Relaxed structures from a DFT study of As substituting for Si at the Σ5 (210)[001] symmetric tilt grain boundary in diamond-cubic Si

They can include metastable forms and reference structures, such as a clean host or a free molecule. Learned potentials proposed many of the starting structures, and made any amorphous part.

A periodic cell (AsSi143, charge +1), relaxed in r2SCAN:
144
Lattice="8.1664 6.0868 0 -8.1664 6.0868 0 0 0 29.2771" pbc="T T T"
Si 0.001 8.963 -0.002
Si -0.913 4.258 0.755
Si 4.531 4.258 0.757
Si 1.81 10.345 0.756
Si -7.691 6.142 1.102
Si -2.246 6.142 1.103
Si 3.197 6.143 1.103
Si 1.749 1.856 1.857
Si -0.974 7.942 1.86
Si 4.471 7.943 1.857
Si 0.377 3.62 2.575
Si -2.344 9.707 2.576
Si 3.1 9.707 2.576
Si -3.668 5.493 2.945
Si 1.775 5.493 2.945
Si 7.221 5.493 2.944
Si -5.022 7.297 3.64
Si 0.423 7.297 3.645
Si 5.866 7.297 3.639
Si -0.986 3.031 4.357
Si -3.708 9.117 4.359
Si 1.737 9.12 4.361
Si -2.341 4.894 4.824
Si 3.105 4.897 4.821
Si 0.381 10.983 4.823
Si -6.404 6.692 5.464
Si -0.966 6.693 5.468
Si 4.485 6.693 5.464
Si 0.407 2.415 6.138
Si -2.317 8.508 6.146
Si 3.132 8.505 6.142
Si -3.692 4.29 6.661
Si 1.755 4.279 6.655
Si -0.968 10.373 6.661
Si -5.064 6.089 7.31
Si 0.4 6.091 7.302
Si 5.827 6.086 7.306
Si -0.968 1.8 7.949
Si -3.692 7.886 7.958
Si 1.753 7.902 7.956
Si -2.329 3.65 8.477
Si 3.134 3.684 8.468
Si 0.404 9.766 8.476
Si -1 5.497 9.106
Si -6.401 5.487 9.157
Si 4.494 5.484 9.157
Si 0.36 1.185 9.798
Si -2.35 7.293 9.812
Si 3.103 7.276 9.784
Si 1.772 3.009 10.25
Si -3.718 3.061 10.269
Si -0.982 9.151 10.262
Si -5.033 4.88 10.988
As 0.411 4.875 10.99
Si 5.864 4.877 10.987
Si -3.674 6.68 11.682
Si 1.811 6.73 11.704
Si 7.224 6.674 11.69
Si -2.358 2.447 12.043
Si 3.102 2.473 12.074
Si 0.358 8.565 12.06
Si -1.021 4.211 12.825
Si 4.481 4.235 12.778
Si 1.752 10.316 12.779
Si -7.697 6.025 13.537
Si -2.261 6.055 13.536
Si 3.199 6.022 13.55
Si 1.812 1.817 13.884
Si -0.909 7.923 13.89
Si 4.525 7.924 13.879
Si -2.723 9.302 14.647
Si 2.721 9.304 14.647
Si 0.018 3.205 14.655
Si -1.814 1.832 15.399
Si -4.531 7.92 15.405
Si 0.913 7.922 15.409
Si -3.196 6.036 15.761
Si 2.246 6.039 15.764
Si 7.692 6.036 15.755
Si -4.473 4.236 16.51
Si 0.977 4.236 16.518
Si -1.752 10.324 16.511
Si -3.096 2.474 17.226
Si 2.348 2.468 17.23
Si -0.376 8.561 17.23
Si -7.221 6.686 17.6
Si -1.774 6.688 17.601
Si 3.672 6.688 17.602
Si -5.867 4.882 18.295
Si -0.423 4.882 18.298
Si 5.022 4.881 18.296
Si -1.737 3.06 19.013
Si 3.708 3.06 19.015
Si 0.985 9.148 19.015
Si -0.382 1.196 19.479
Si -3.104 7.283 19.48
Si 2.341 7.284 19.48
Si -4.484 5.486 20.119
Si 0.961 5.486 20.12
Si 6.404 5.486 20.12
Si -3.131 3.673 20.796
Si 2.313 3.673 20.797
Si -0.408 9.761 20.797
Si 0.969 1.806 21.317
Si -1.753 7.893 21.317
Si 3.691 7.893 21.317
Si -5.83 6.089 21.962
Si -0.385 6.089 21.962
Si 5.058 6.089 21.962
Si -1.753 4.285 22.607
Si 3.691 4.285 22.608
Si 0.969 10.372 22.608
Si -0.409 2.418 23.127
Si -3.131 8.505 23.128
Si 2.313 8.505 23.128
Si -4.485 6.692 23.804
Si 0.96 6.692 23.804
Si 6.404 6.692 23.804
Si -3.104 4.895 24.444
Si 2.34 4.895 24.444
Si -0.383 10.982 24.444
Si 0.985 3.031 24.909
Si -1.737 9.118 24.91
Si 3.707 9.118 24.91
Si -5.868 7.297 25.628
Si -0.423 7.297 25.628
Si 5.021 7.297 25.628
Si -7.221 5.492 26.323
Si -1.777 5.492 26.323
Si 3.668 5.491 26.323
Si -0.377 3.619 26.693
Si -3.099 9.706 26.694
Si 2.345 9.707 26.694
Si -1.75 1.855 27.411
Si -4.472 7.942 27.411
Si 0.972 7.942 27.412
Si -3.198 6.142 28.165
Si 2.246 6.142 28.164
Si 7.69 6.141 28.164
Si -4.532 4.258 28.515
Si 0.912 4.257 28.514
Si -1.81 10.344 28.516
Si -2.722 2.877 29.272
Si 2.722 2.877 29.273

A periodic cell (AsSi143, charge +1), relaxed in r2SCAN:
144
Lattice="8.1664 6.0868 0 -8.1664 6.0868 0 0 0 29.2771" pbc="T T T"
Si -2.722 2.876 -0.002
Si 2.723 2.876 -0.002
Si 0.001 8.963 -0.002
Si -0.912 4.256 0.758
Si 4.532 4.256 0.758
Si 1.81 10.344 0.758
Si -7.69 6.141 1.105
Si -2.246 6.141 1.105
Si 3.198 6.141 1.106
Si 1.749 1.855 1.86
Si -0.973 7.941 1.86
Si 4.471 7.942 1.86
Si 0.378 3.619 2.578
Si -2.344 9.706 2.578
Si 3.1 9.706 2.578
Si -3.667 5.491 2.947
Si 1.777 5.491 2.948
Si 7.221 5.492 2.947
Si -5.021 7.296 3.643
Si 0.423 7.296 3.643
Si 5.867 7.296 3.643
Si -0.985 3.03 4.361
Si -3.708 9.117 4.361
Si 1.737 9.117 4.361
Si -2.34 4.895 4.825
Si 3.105 4.895 4.826
Si 0.382 10.982 4.825
Si -6.405 6.692 5.466
Si -0.96 6.691 5.466
Si 4.485 6.692 5.467
Si 0.408 2.417 6.144
Si -2.312 8.505 6.143
Si 3.131 8.504 6.143
Si -3.691 4.284 6.661
Si 1.754 4.283 6.662
Si -0.969 10.373 6.663
Si -5.06 6.086 7.309
Si 0.388 6.089 7.305
Si 5.829 6.089 7.31
Si -3.698 7.894 7.95
Si -0.968 1.805 7.955
Si 1.754 7.893 7.955
Si -2.316 3.67 8.472
Si 3.129 3.676 8.477
Si 0.409 9.759 8.473
Si -0.957 5.479 9.145
Si -6.408 5.489 9.151
Si 4.485 5.486 9.154
Si 0.376 1.195 9.797
Si -2.325 7.287 9.775
Si 3.1 7.28 9.793
Si -3.706 3.055 10.254
Si 1.738 3.053 10.259
Si -0.984 9.157 10.259
Si -5.042 4.854 10.982
Si 0.431 4.891 10.97
Si 5.863 4.887 10.982
Si -3.71 6.697 11.606
Si 1.786 6.684 11.682
Si 7.223 6.689 11.682
Si 0.371 8.547 12.038
Si -2.365 2.464 12.051
Si 3.089 2.486 12.064
Si -0.934 4.187 12.755
Si 4.478 4.24 12.771
Si 1.734 10.316 12.781
Si -7.705 6.033 13.532
As -2.263 6.024 13.519
Si 3.194 6.031 13.532
Si 1.797 1.829 13.875
Si 4.529 7.914 13.883
Si -0.91 7.96 13.886
Si -2.737 9.313 14.65
Si 2.712 9.288 14.635
Si -0.008 3.211 14.663
Si -1.819 1.825 15.405
Si -4.553 7.944 15.401
Si 0.911 7.901 15.415
Si 2.257 6.025 15.754
Si 7.692 6.034 15.753
Si -3.243 6.068 15.822
Si -4.482 4.211 16.503
Si 0.975 4.236 16.516
Si -1.749 10.324 16.512
Si -3.094 2.464 17.232
Si 2.339 2.469 17.241
Si -0.372 8.564 17.23
Si -7.226 6.682 17.6
Si -1.759 6.69 17.617
Si 3.666 6.684 17.602
Si -5.864 4.885 18.296
Si -0.42 4.873 18.302
Si 5.022 4.88 18.297
Si -1.739 3.056 19.019
Si 3.707 3.061 19.018
Si 0.99 9.146 19.016
Si -0.382 1.193 19.483
Si -3.109 7.283 19.488
Si 2.341 7.28 19.483
Si -4.484 5.482 20.123
Si 0.961 5.485 20.126
Si 6.403 5.484 20.122
Si -3.13 3.67 20.802
Si 2.313 3.671 20.802
Si -0.406 9.761 20.798
Si 0.968 1.804 21.32
Si -1.749 7.893 21.32
Si 3.691 7.891 21.321
Si -5.83 6.088 21.965
Si -0.385 6.087 21.967
Si 5.059 6.087 21.965
Si -1.754 4.283 22.612
Si 3.691 4.284 22.612
Si 0.969 10.37 22.611
Si -0.409 2.416 23.131
Si -3.131 8.504 23.13
Si 2.313 8.503 23.131
Si -4.484 6.691 23.806
Si 0.96 6.691 23.808
Si 6.404 6.691 23.807
Si -3.104 4.894 24.448
Si 2.34 4.894 24.448
Si -0.382 10.981 24.447
Si 0.985 3.03 24.913
Si -1.736 9.116 24.912
Si 3.707 9.116 24.913
Si -5.867 7.296 25.63
Si -0.423 7.295 25.631
Si 5.021 7.296 25.631
Si -7.22 5.491 26.326
Si -1.776 5.49 26.327
Si 3.668 5.491 26.327
Si -0.377 3.619 26.696
Si -3.1 9.706 26.696
Si 2.345 9.705 26.696
Si -1.749 1.854 27.414
Si -4.471 7.941 27.413
Si 0.973 7.941 27.414
Si -3.198 6.141 28.168
Si 2.247 6.141 28.168
Si 7.691 6.141 28.168
Si -4.531 4.256 28.517
Si 0.913 4.256 28.517
Si -1.809 10.343 28.517

A periodic cell (AsSi143, charge +1), relaxed in r2SCAN:
144
Lattice="8.1664 6.0868 0 -8.1664 6.0868 0 0 0 29.2771" pbc="T T T"
Si -2.724 2.876 0.002
Si 2.72 2.876 0.001
Si -0.002 8.963 0.001
Si -0.914 4.257 0.761
Si 4.53 4.257 0.761
Si 1.808 10.344 0.76
Si -7.692 6.142 1.108
Si -2.248 6.141 1.108
Si 3.196 6.141 1.111
Si 1.748 1.856 1.863
Si -0.975 7.942 1.863
Si 4.47 7.942 1.864
Si 0.376 3.619 2.582
Si -2.346 9.706 2.581
Si 3.098 9.707 2.581
Si -3.669 5.492 2.95
Si 1.775 5.491 2.955
Si 7.219 5.492 2.95
Si -5.023 7.297 3.646
Si 0.421 7.297 3.647
Si 5.865 7.296 3.648
Si -0.988 3.031 4.366
Si -3.71 9.117 4.365
Si 1.735 9.118 4.365
Si -2.343 4.895 4.829
Si 3.102 4.894 4.835
Si 0.379 10.983 4.829
Si -6.407 6.693 5.469
Si -0.962 6.692 5.471
Si 4.481 6.693 5.472
Si 0.406 2.417 6.148
Si -2.316 8.505 6.147
Si 3.128 8.505 6.147
Si -3.693 4.285 6.666
Si 1.75 4.283 6.675
Si -0.972 10.372 6.666
Si -5.061 6.089 7.31
Si 0.382 6.09 7.314
Si 5.826 6.087 7.314
Si -0.975 1.807 7.957
Si -3.693 7.891 7.958
Si 1.75 7.894 7.958
Si -2.318 3.673 8.478
Si 3.131 3.669 8.487
Si 0.404 9.76 8.476
Si -6.407 5.484 9.151
Si -0.962 5.482 9.157
Si 4.48 5.488 9.159
Si 0.376 1.189 9.793
Si -2.34 7.284 9.794
Si 3.098 7.284 9.797
Si -3.71 3.058 10.26
Si 1.723 3.058 10.267
Si -0.983 9.147 10.263
Si -5.028 4.877 10.975
Si 0.425 4.891 10.984
Si 5.861 4.872 10.982
Si -3.653 6.66 11.679
Si 1.778 6.696 11.682
Si 7.209 6.69 11.67
Si 3.143 2.473 12.011
Si -2.358 2.47 12.051
Si 0.37 8.566 12.054
Si -0.973 4.23 12.755
Si 4.471 4.248 12.784
Si 1.765 10.32 12.775
Si -7.734 6.001 13.525
Si -2.242 6.03 13.535
Si 3.183 6.041 13.53
As 1.815 1.837 13.877
Si -0.907 7.914 13.878
Si 4.526 7.918 13.875
Si -2.707 9.307 14.631
Si 2.719 9.297 14.647
Si -0.053 3.248 14.668
Si -1.829 1.819 15.406
Si 0.908 7.919 15.405
Si -4.492 7.938 15.456
Si -3.197 6.015 15.748
Si 2.251 6.041 15.752
Si 7.69 6.039 15.766
Si -4.481 4.227 16.513
Si 0.98 4.242 16.514
Si -1.752 10.318 16.512
Si -3.102 2.469 17.236
Si 2.33 2.466 17.243
Si -0.375 8.556 17.229
Si -7.223 6.675 17.611
Si -1.784 6.691 17.6
Si 3.663 6.684 17.602
Si -5.866 4.873 18.303
Si -0.432 4.878 18.293
Si 5.02 4.883 18.296
Si -1.741 3.056 19.018
Si 3.709 3.06 19.017
Si 0.98 9.143 19.019
Si -0.387 1.193 19.487
Si -3.107 7.279 19.484
Si 2.338 7.281 19.483
Si -4.487 5.482 20.127
Si 0.955 5.485 20.118
Si 6.401 5.481 20.125
Si -3.133 3.67 20.802
Si 2.309 3.671 20.798
Si -0.411 9.758 20.802
Si 0.967 1.803 21.322
Si -1.756 7.892 21.322
Si 3.688 7.89 21.321
Si -5.832 6.087 21.968
Si -0.389 6.086 21.964
Si 5.056 6.087 21.967
Si -1.756 4.283 22.613
Si 3.688 4.283 22.61
Si 0.966 10.37 22.613
Si -0.411 2.416 23.132
Si -3.134 8.503 23.132
Si 2.311 8.503 23.132
Si -4.487 6.691 23.81
Si 0.957 6.691 23.807
Si 6.401 6.69 23.809
Si -3.106 4.894 24.45
Si 2.338 4.894 24.448
Si -0.384 10.981 24.45
Si 0.983 3.029 24.914
Si -1.739 9.117 24.914
Si 3.705 9.116 24.915
Si -5.869 7.296 25.634
Si -0.425 7.296 25.632
Si 5.019 7.296 25.633
Si -7.223 5.491 26.329
Si -1.778 5.491 26.328
Si 3.665 5.491 26.328
Si -0.379 3.619 26.698
Si -3.101 9.706 26.698
Si 2.343 9.706 26.699
Si -1.751 1.855 27.416
Si -4.473 7.942 27.417
Si 0.971 7.942 27.416
Si -3.199 6.141 28.17
Si 2.244 6.141 28.172
Si 7.689 6.141 28.17
Si -4.533 4.257 28.519
Si 0.911 4.256 28.519
Si -1.812 10.344 28.519

A periodic cell (AsSi143, charge +1), relaxed in r2SCAN:
144
Lattice="8.1664 6.0868 0 -8.1664 6.0868 0 0 0 29.2771" pbc="T T T"
Si -0.91 4.253 0.755
Si 4.534 4.253 0.755
Si 1.812 10.34 0.753
Si -7.687 6.137 1.102
Si -2.244 6.138 1.103
Si 3.201 6.138 1.102
Si 1.752 1.851 1.857
Si -0.969 7.938 1.858
Si 4.475 7.939 1.856
Si 0.381 3.616 2.575
Si -2.341 9.703 2.575
Si 3.103 9.703 2.574
Si -3.664 5.488 2.946
Si 1.78 5.488 2.945
Si 7.224 5.488 2.944
Si -5.018 7.293 3.64
Si 0.426 7.293 3.643
Si 5.871 7.293 3.639
Si -0.982 3.027 4.359
Si -3.704 9.114 4.36
Si 1.741 9.114 4.359
Si -2.336 4.892 4.825
Si 3.107 4.893 4.823
Si 0.386 10.979 4.823
Si -6.4 6.689 5.464
Si -0.956 6.688 5.469
Si 4.488 6.689 5.463
Si 0.413 2.415 6.141
Si -2.309 8.502 6.142
Si 3.135 8.501 6.141
Si -3.687 4.281 6.663
Si 1.757 4.282 6.661
Si -0.964 10.369 6.66
Si -5.055 6.086 7.307
Si 0.39 6.085 7.313
Si 5.834 6.085 7.304
Si -0.965 1.802 7.951
Si -3.687 7.889 7.953
Si 1.758 7.891 7.953
Si -2.31 3.668 8.476
Si 3.137 3.672 8.47
Si 0.412 9.757 8.471
Si -6.398 5.48 9.148
Si 4.49 5.484 9.148
Si -0.961 5.482 9.158
Si 0.386 1.189 9.785
Si -2.34 7.285 9.795
Si 3.108 7.279 9.79
Si 1.742 3.052 10.248
Si -3.707 3.06 10.257
Si -0.978 9.145 10.256
Si -5.022 4.88 10.979
Si 0.444 4.879 10.976
Si 5.869 4.876 10.972
Si -3.664 6.679 11.678
Si 1.785 6.692 11.674
Si 7.229 6.676 11.664
Si -2.349 2.448 12.042
Si 3.107 2.485 12.035
Si 0.377 8.556 12.043
Si -1.01 4.248 12.72
Si 4.485 4.239 12.766
Si 1.758 10.314 12.766
Si -7.706 6.015 13.518
Si -2.25 6.047 13.537
Si 3.202 6.032 13.514
Si 1.854 1.768 13.851
Si -0.904 7.923 13.87
Si 4.526 7.925 13.868
As 0.002 3.21 14.632
Si -2.714 9.304 14.629
Si 2.72 9.303 14.639
Si -1.846 1.77 15.416
Si -4.519 7.925 15.4
Si 0.909 7.923 15.398
Si 2.254 6.046 15.729
Si 7.714 6.016 15.75
Si -3.196 6.032 15.753
Si -4.479 4.238 16.501
Si 1.014 4.245 16.547
Si -1.752 10.316 16.501
Si 2.355 2.448 17.226
Si -3.102 2.484 17.231
Si -0.372 8.557 17.224
Si -7.222 6.676 17.604
Si -1.78 6.691 17.593
Si 3.669 6.678 17.588
Si -5.864 4.874 18.296
Si -0.438 4.879 18.291
Si 5.028 4.88 18.288
Si -1.738 3.051 19.018
Si 3.712 3.061 19.011
Si 0.983 9.144 19.012
Si -0.381 1.189 19.482
Si -3.103 7.279 19.477
Si 2.344 7.283 19.471
Si -4.484 5.484 20.119
Si 0.966 5.482 20.109
Si 6.403 5.481 20.119
Si -3.132 3.671 20.797
Si 2.314 3.668 20.792
Si -0.407 9.757 20.796
Si 0.97 1.803 21.317
Si -1.754 7.891 21.314
Si 3.691 7.889 21.314
Si -5.829 6.085 21.962
Si -0.385 6.085 21.953
Si 5.059 6.086 21.961
Si -1.752 4.282 22.605
Si 3.691 4.281 22.604
Si 0.968 10.369 22.607
Si -0.408 2.415 23.127
Si -3.131 8.501 23.126
Si 2.313 8.502 23.125
Si -4.484 6.689 23.804
Si 0.96 6.688 23.798
Si 6.404 6.689 23.803
Si -3.103 4.893 24.443
Si 2.34 4.892 24.441
Si -0.381 10.979 24.444
Si 0.986 3.027 24.909
Si -1.736 9.114 24.908
Si 3.709 9.114 24.906
Si -5.866 7.293 25.628
Si -0.422 7.293 25.624
Si 5.022 7.294 25.627
Si -7.22 5.488 26.323
Si -1.775 5.488 26.322
Si 3.668 5.488 26.321
Si -0.376 3.616 26.693
Si -3.099 9.703 26.692
Si 2.347 9.703 26.691
Si -1.748 1.851 27.41
Si -4.47 7.939 27.411
Si 0.975 7.938 27.408
Si -3.196 6.138 28.165
Si 2.248 6.138 28.164
Si 7.692 6.138 28.165
Si -4.529 4.254 28.512
Si 0.915 4.253 28.513
Si -1.808 10.34 28.513
Si -2.72 2.873 29.272
Si 2.724 2.873 29.273
Si 0.002 8.959 29.271

A periodic cell (AsSi143, charge +1), relaxed in r2SCAN:
144
Lattice="8.1664 6.0868 0 -8.1664 6.0868 0 0 0 29.2771" pbc="T T T"
Si -2.723 2.88 -0.003
Si -0.913 4.261 0.757
Si 4.53 4.26 0.756
Si 1.808 10.348 0.756
Si -7.693 6.145 1.103
Si -2.248 6.145 1.103
Si 3.196 6.144 1.106
Si 1.747 1.859 1.857
Si -0.975 7.945 1.858
Si 4.469 7.945 1.858
Si 0.377 3.623 2.577
Si -2.346 9.71 2.576
Si 3.098 9.71 2.576
Si -3.669 5.495 2.944
Si 7.219 5.495 2.945
Si 1.776 5.494 2.95
Si -5.023 7.299 3.639
Si 0.421 7.3 3.641
Si 5.865 7.299 3.641
Si -0.987 3.033 4.359
Si -3.71 9.12 4.359
Si 1.735 9.12 4.359
Si -2.342 4.898 4.823
Si 3.104 4.897 4.83
Si 0.38 10.984 4.823
Si -6.406 6.694 5.463
Si -0.961 6.694 5.465
Si 4.485 6.696 5.468
Si 0.406 2.418 6.141
Si -2.314 8.508 6.14
Si 3.128 8.507 6.141
Si -3.692 4.286 6.659
Si 1.747 4.285 6.667
Si -0.969 10.374 6.661
Si -5.061 6.089 7.303
Si 0.383 6.094 7.309
Si 5.83 6.09 7.31
Si -3.691 7.889 7.949
Si -0.969 1.811 7.954
Si 1.754 7.895 7.954
Si -2.32 3.673 8.473
Si 3.14 3.676 8.474
Si 0.405 9.76 8.471
Si -6.403 5.483 9.145
Si -0.96 5.479 9.149
Si 4.482 5.495 9.154
Si 0.369 1.176 9.798
Si -2.332 7.292 9.782
Si 3.099 7.289 9.795
Si 1.694 3.075 10.222
Si -3.703 3.061 10.262
Si -0.974 9.147 10.264
Si -5.042 4.87 10.979
Si 0.409 4.897 10.994
Si 5.865 4.876 10.97
Si -3.629 6.635 11.66
Si 1.78 6.692 11.677
Si 7.213 6.685 11.687
As 3.097 2.469 12.047
Si -2.356 2.468 12.053
Si 0.376 8.558 12.054
Si -0.984 4.232 12.769
Si 4.507 4.277 12.803
Si 1.756 10.313 12.781
Si -7.696 6.024 13.523
Si 3.168 6.039 13.538
Si -2.245 6.041 13.551
Si 1.803 1.814 13.931
Si -0.903 7.92 13.88
Si 4.534 7.91 13.879
Si -0.009 3.232 14.643
Si 2.725 9.294 14.645
Si -2.709 9.296 14.651
Si -1.81 1.833 15.401
Si -4.522 7.927 15.42
Si 0.912 7.921 15.406
Si -3.199 6.033 15.762
Si 2.244 6.037 15.763
Si 7.7 6.045 15.753
Si -4.476 4.233 16.51
Si 0.968 4.239 16.513
Si -1.743 10.331 16.511
Si -3.095 2.475 17.226
Si 2.341 2.476 17.235
Si -0.376 8.559 17.228
Si -7.219 6.687 17.604
Si -1.777 6.69 17.602
Si 3.669 6.691 17.599
Si -5.867 4.88 18.296
Si -0.427 4.883 18.297
Si 5.023 4.887 18.293
Si -1.74 3.062 19.015
Si 3.709 3.065 19.014
Si 0.982 9.149 19.015
Si -0.384 1.199 19.481
Si -3.107 7.285 19.481
Si 2.339 7.285 19.479
Si -4.486 5.487 20.12
Si 0.958 5.489 20.119
Si 6.403 5.488 20.121
Si -3.133 3.675 20.797
Si 2.313 3.677 20.796
Si -0.411 9.762 20.798
Si 0.969 1.809 21.317
Si -1.756 7.896 21.318
Si 3.688 7.896 21.317
Si -5.832 6.091 21.962
Si -0.388 6.092 21.962
Si 5.057 6.092 21.962
Si -1.755 4.288 22.608
Si 3.689 4.288 22.608
Si 0.967 10.374 22.608
Si -0.41 2.421 23.127
Si -3.133 8.508 23.128
Si 2.311 8.508 23.128
Si -4.486 6.695 23.804
Si 0.958 6.695 23.804
Si 6.403 6.695 23.804
Si -3.106 4.898 24.445
Si 2.338 4.899 24.445
Si -0.384 10.985 24.445
Si 0.984 3.034 24.91
Si -1.739 9.121 24.91
Si 3.706 9.121 24.91
Si -5.869 7.3 25.628
Si -0.425 7.3 25.628
Si 5.02 7.3 25.628
Si -7.222 5.495 26.324
Si -1.778 5.495 26.323
Si 3.666 5.495 26.324
Si -0.379 3.623 26.694
Si -3.101 9.71 26.694
Si 2.344 9.709 26.694
Si -1.751 1.859 27.412
Si -4.473 7.945 27.411
Si 0.971 7.946 27.412
Si -3.199 6.145 28.165
Si 2.244 6.145 28.167
Si 7.689 6.145 28.165
Si -4.533 4.26 28.515
Si 0.911 4.261 28.515
Si -1.811 10.348 28.515
Si 2.721 2.88 29.273
Si -0.001 8.967 29.273
